Relaxed structures: Cmc21 Ge2ON2(110) on P63/mmc MoS2(0001)

3 cells of Ge2ON2(110) on 10 of MoS2(0001), with [1-10] along [1-100]; the film is strained by +3.6% and +0.6% in the plane and −0.6% along its normal. The learned potential PET-MAD placed the film on the substrate, for up to three pairs of terminations. DFT then relaxed up to 6 Å on each side of the interface, with the rest of the substrate held and the rest of the film rigid, and the same atoms of each slab alone.

The interface (48 Ge, 40 Mo, 48 N, 24 O and 80 S atoms), relaxed in r2SCAN+rVV10:
240
Lattice="0 5.4989 0 -15.8738 0 0 0 0 56" pbc="T T F"
S -14.288 0.918 7.095
S -11.113 0.918 7.095
S -7.938 0.918 7.095
S -4.763 0.918 7.095
S -1.589 0.918 7.095
S -12.7 3.667 7.095
S -9.525 3.667 7.095
S -6.351 3.667 7.095
S -3.176 3.667 7.095
S -0.001 3.667 7.095
Mo -12.701 1.833 8.65
Mo -9.527 1.833 8.65
Mo -6.352 1.833 8.65
Mo -3.177 1.833 8.65
Mo -0.002 1.833 8.65
Mo -14.289 4.583 8.65
Mo -11.114 4.583 8.65
Mo -7.939 4.583 8.65
Mo -4.764 4.583 8.65
Mo -1.59 4.583 8.65
S -14.289 0.918 10.206
S -11.114 0.918 10.206
S -7.939 0.918 10.206
S -4.764 0.918 10.206
S -1.589 0.918 10.206
S -12.701 3.668 10.206
S -9.526 3.668 10.206
S -6.352 3.668 10.206
S -3.177 3.668 10.206
S -0.002 3.668 10.206
S -12.699 1.833 13.256
S -9.524 1.833 13.256
S -6.349 1.833 13.256
S -3.175 1.833 13.256
S 0 1.833 13.256
S -14.287 4.582 13.256
S -11.112 4.582 13.256
S -7.937 4.582 13.256
S -4.762 4.582 13.256
S -1.587 4.582 13.256
Mo -14.287 0.916 14.811
Mo -11.112 0.916 14.811
Mo -7.937 0.916 14.811
Mo -4.762 0.916 14.811
Mo -1.587 0.916 14.811
Mo -12.699 3.666 14.811
Mo -9.524 3.666 14.811
Mo -6.349 3.666 14.811
Mo -3.175 3.666 14.811
Mo 0 3.666 14.811
S -12.699 1.833 16.367
S -9.524 1.833 16.367
S -6.349 1.833 16.367
S -3.175 1.833 16.367
S 0 1.833 16.367
S -14.287 4.582 16.367
S -11.112 4.582 16.367
S -7.937 4.582 16.367
S -4.762 4.582 16.367
S -1.587 4.582 16.367
S -14.287 0.916 19.457
S -11.112 0.916 19.457
S -7.937 0.916 19.457
S -4.762 0.916 19.457
S -1.587 0.916 19.457
S -12.699 3.666 19.457
S -9.524 3.666 19.457
S -6.349 3.666 19.457
S -3.175 3.666 19.457
S 0 3.666 19.457
Mo -12.699 1.833 21.013
Mo -9.524 1.833 21.013
Mo -6.349 1.833 21.013
Mo -3.175 1.833 21.013
Mo 0 1.833 21.013
Mo -14.287 4.582 21.013
Mo -11.112 4.582 21.013
Mo -7.937 4.582 21.013
Mo -4.762 4.582 21.013
Mo -1.587 4.582 21.013
S -14.287 0.916 22.568
S -11.112 0.916 22.568
S -7.937 0.916 22.568
S -4.762 0.916 22.568
S -1.587 0.916 22.568
S -12.699 3.666 22.568
S -9.524 3.666 22.568
S -6.349 3.666 22.568
S -3.175 3.666 22.568
S 0 3.666 22.568
S -15.848 1.817 25.614
S -9.533 1.827 25.601
S -6.33 1.834 25.627
S -3.186 1.826 25.616
S -14.266 4.587 25.646
S -11.117 4.59 25.64
S -7.929 4.563 25.601
S -4.755 4.587 25.631
S -1.583 4.554 25.608
S -12.692 1.845 25.669
Mo -7.939 0.902 27.139
Mo -1.59 0.898 27.142
Mo -14.28 0.908 27.21
Mo -11.09 0.922 27.2
Mo -4.751 0.91 27.198
Mo -15.866 3.654 27.173
Mo -12.69 3.684 27.217
Mo -9.514 3.657 27.167
Mo -6.345 3.675 27.181
Mo -3.172 3.654 27.179
S -9.473 1.822 28.698
S -6.392 1.834 28.718
S -3.145 1.822 28.731
S -0.034 1.806 28.685
S -7.94 4.583 28.724
S -4.752 4.577 28.747
S -1.581 4.57 28.724
S -12.67 1.86 28.784
S -14.302 4.574 28.766
S -11.075 4.588 28.752
N -10.223 2.457 31.213
N -4.829 2.465 31.211
N -15.432 2.443 31.327
Ge -6.52 2.168 31.448
Ge -11.906 2.167 31.471
O -12.556 0.559 31.624
O -7.22 0.579 31.594
O -1.938 0.59 31.631
Ge -1.224 2.169 31.662
N -7.58 3.389 32.273
N -12.872 3.401 32.36
N -2.285 3.41 32.383
Ge -9.405 3.174 32.623
Ge -14.668 3.225 32.734
Ge -4.112 3.19 32.669
Ge -12.011 4.929 32.896
Ge -6.738 4.919 32.871
Ge -1.436 4.942 32.918
N -15.494 4.836 33.186
N -10.196 4.791 33.151
N -4.918 4.799 33.16
O -9.593 2.119 34.048
O -4.339 2.129 34.083
O -14.885 2.171 34.159
N -12.845 0.023 34.415
N -2.271 0.045 34.421
Ge -14.648 0.445 34.403
Ge -9.362 0.406 34.371
Ge -4.09 0.416 34.382
N -7.554 5.498 34.404
N -15.489 0.141 36.009
N -4.908 0.143 36.004
N -10.197 0.151 35.996
Ge -12.009 5.299 36.035
Ge -6.717 5.299 36.035
Ge -1.426 5.299 36.035
O -12.331 3.62 36.449
O -7.04 3.62 36.449
O -1.748 3.62 36.449
N -12.842 0.919 37.232
N -7.551 0.919 37.232
N -2.26 0.919 37.232
Ge -14.655 0.735 37.529
Ge -9.364 0.735 37.529
Ge -4.072 0.735 37.529
Ge -12.009 2.477 37.747
Ge -6.718 2.477 37.747
Ge -1.427 2.477 37.747
N -15.488 2.293 38.042
N -10.196 2.293 38.042
N -4.905 2.293 38.042
O -14.978 5.091 38.825
O -9.687 5.091 38.825
O -4.395 5.091 38.825
Ge -14.656 3.412 39.239
Ge -9.365 3.412 39.239
Ge -4.073 3.412 39.239
N -12.844 3.068 39.272
N -7.553 3.068 39.272
N -2.262 3.068 39.272
Ge -12.009 2.839 40.894
Ge -6.717 2.839 40.894
Ge -1.426 2.839 40.894
N -15.489 3.183 40.862
N -10.197 3.183 40.862
N -4.906 3.183 40.862
O -12.331 1.159 41.307
O -7.04 1.159 41.307
O -1.748 1.159 41.307
N -12.842 3.957 42.091
N -7.551 3.957 42.091
N -2.26 3.957 42.091
Ge -14.655 3.773 42.387
Ge -9.364 3.773 42.387
Ge -4.072 3.773 42.387
Ge -12.009 0.017 42.605
Ge -6.718 0.017 42.605
Ge -1.427 0.017 42.605
N -15.488 5.332 42.901
N -10.196 5.332 42.901
N -4.905 5.332 42.901
O -14.978 2.631 43.684
O -9.687 2.631 43.684
O -4.395 2.631 43.684
N -12.844 0.607 44.13
N -7.553 0.607 44.13
N -2.262 0.607 44.13
Ge -14.656 0.952 44.097
Ge -9.365 0.952 44.097
Ge -4.073 0.952 44.097
Ge -12.014 0.335 45.748
Ge -6.723 0.335 45.748
Ge -1.431 0.335 45.748
N -15.491 0.706 45.718
N -10.199 0.706 45.718
N -4.908 0.706 45.718
O -12.286 4.131 46.076
O -6.994 4.131 46.076
O -1.703 4.131 46.076
N -12.85 1.456 46.956
N -7.558 1.456 46.956
N -2.267 1.456 46.956
Ge -14.665 1.317 47.23
Ge -9.374 1.317 47.23
Ge -4.082 1.317 47.23
Ge -12.042 3.058 47.486
Ge -6.75 3.058 47.486
Ge -1.459 3.058 47.486
N -15.51 2.855 47.762
N -10.219 2.855 47.762
N -4.928 2.855 47.762
O -15.146 0.17 48.521
O -9.855 0.17 48.521
O -4.564 0.17 48.521
Ge -14.447 4.085 48.498
Ge -9.155 4.085 48.498
Ge -3.864 4.085 48.498
N -12.818 3.764 48.935
N -7.527 3.764 48.935
N -2.236 3.764 48.935

The strained slab of Cmc21 Ge2ON2(110) alone (48 Ge, 48 N and 24 O atoms), relaxed in r2SCAN+rVV10:
120
Lattice="0 5.4989 0 -15.8738 0 0 0 0 32" pbc="T T F"
N -15.449 2.429 7.124
N -10.158 2.429 7.124
N -4.866 2.429 7.124
O -12.518 0.556 7.559
O -7.226 0.557 7.559
O -1.935 0.556 7.559
Ge -11.793 2.129 7.561
Ge -6.502 2.129 7.561
Ge -1.21 2.129 7.561
N -12.863 3.369 8.288
N -7.572 3.369 8.288
N -2.28 3.369 8.288
Ge -14.683 3.161 8.566
Ge -9.392 3.161 8.566
Ge -4.101 3.161 8.565
Ge -12.015 4.901 8.835
Ge -6.724 4.901 8.835
Ge -1.432 4.901 8.835
N -15.49 4.764 9.1
N -10.199 4.764 9.1
N -4.908 4.764 9.1
O -14.924 2.092 9.981
O -9.633 2.092 9.981
O -4.341 2.092 9.981
N -12.84 0.009 10.348
N -7.549 0.009 10.348
N -2.258 0.009 10.348
Ge -14.655 0.386 10.312
Ge -9.364 0.387 10.312
Ge -4.072 0.387 10.312
N -15.483 0.124 11.935
N -10.192 0.124 11.935
N -4.901 0.124 11.935
Ge -12.003 5.277 11.969
Ge -6.711 5.277 11.969
Ge -1.42 5.277 11.969
O -12.325 3.598 12.382
O -7.034 3.598 12.382
O -1.742 3.598 12.382
N -12.836 0.896 13.165
N -7.545 0.896 13.165
N -2.253 0.896 13.165
Ge -14.649 0.712 13.462
Ge -9.358 0.712 13.462
Ge -4.066 0.712 13.462
Ge -12.003 2.455 13.68
Ge -6.712 2.455 13.68
Ge -1.421 2.455 13.68
N -15.482 2.271 13.976
N -10.19 2.271 13.976
N -4.899 2.271 13.976
O -14.972 5.069 14.759
O -9.681 5.069 14.759
O -4.389 5.069 14.759
N -12.838 3.045 15.205
N -7.547 3.045 15.205
N -2.256 3.045 15.205
Ge -14.65 3.39 15.172
Ge -9.358 3.39 15.172
Ge -4.067 3.39 15.172
Ge -12.003 2.816 16.827
Ge -6.711 2.816 16.827
Ge -1.42 2.816 16.827
N -15.483 3.161 16.795
N -10.191 3.161 16.795
N -4.9 3.161 16.795
O -12.325 1.137 17.241
O -7.034 1.137 17.241
O -1.742 1.137 17.241
N -12.836 3.935 18.024
N -7.545 3.935 18.024
N -2.253 3.935 18.024
Ge -14.649 3.75 18.32
Ge -9.358 3.75 18.32
Ge -4.066 3.75 18.32
Ge -12.003 5.493 18.539
Ge -6.712 5.493 18.539
Ge -1.421 5.493 18.539
N -15.482 5.309 18.834
N -10.19 5.309 18.834
N -4.899 5.309 18.834
O -14.972 2.608 19.617
O -9.681 2.608 19.617
O -4.389 2.608 19.617
Ge -14.65 0.929 20.031
Ge -9.358 0.929 20.031
Ge -4.067 0.929 20.031
N -12.838 0.585 20.064
N -7.547 0.585 20.064
N -2.256 0.585 20.064
Ge -12.008 0.313 21.681
Ge -6.717 0.313 21.681
Ge -1.425 0.313 21.681
N -15.485 0.683 21.651
N -10.193 0.683 21.651
N -4.902 0.683 21.651
O -12.28 4.108 22.009
O -6.988 4.108 22.009
O -1.697 4.108 22.009
N -12.843 1.434 22.889
N -7.552 1.434 22.889
N -2.261 1.434 22.889
Ge -14.659 1.294 23.163
Ge -9.367 1.294 23.163
Ge -4.076 1.294 23.163
Ge -12.036 3.036 23.42
Ge -6.744 3.036 23.42
Ge -1.453 3.036 23.42
N -15.504 2.833 23.695
N -10.213 2.833 23.695
N -4.921 2.833 23.695
Ge -14.441 4.062 24.431
Ge -9.149 4.062 24.431
Ge -3.858 4.062 24.431
O -15.14 0.147 24.454
O -9.849 0.147 24.454
O -4.558 0.147 24.454
N -12.812 3.741 24.869
N -7.521 3.741 24.869
N -2.23 3.741 24.869
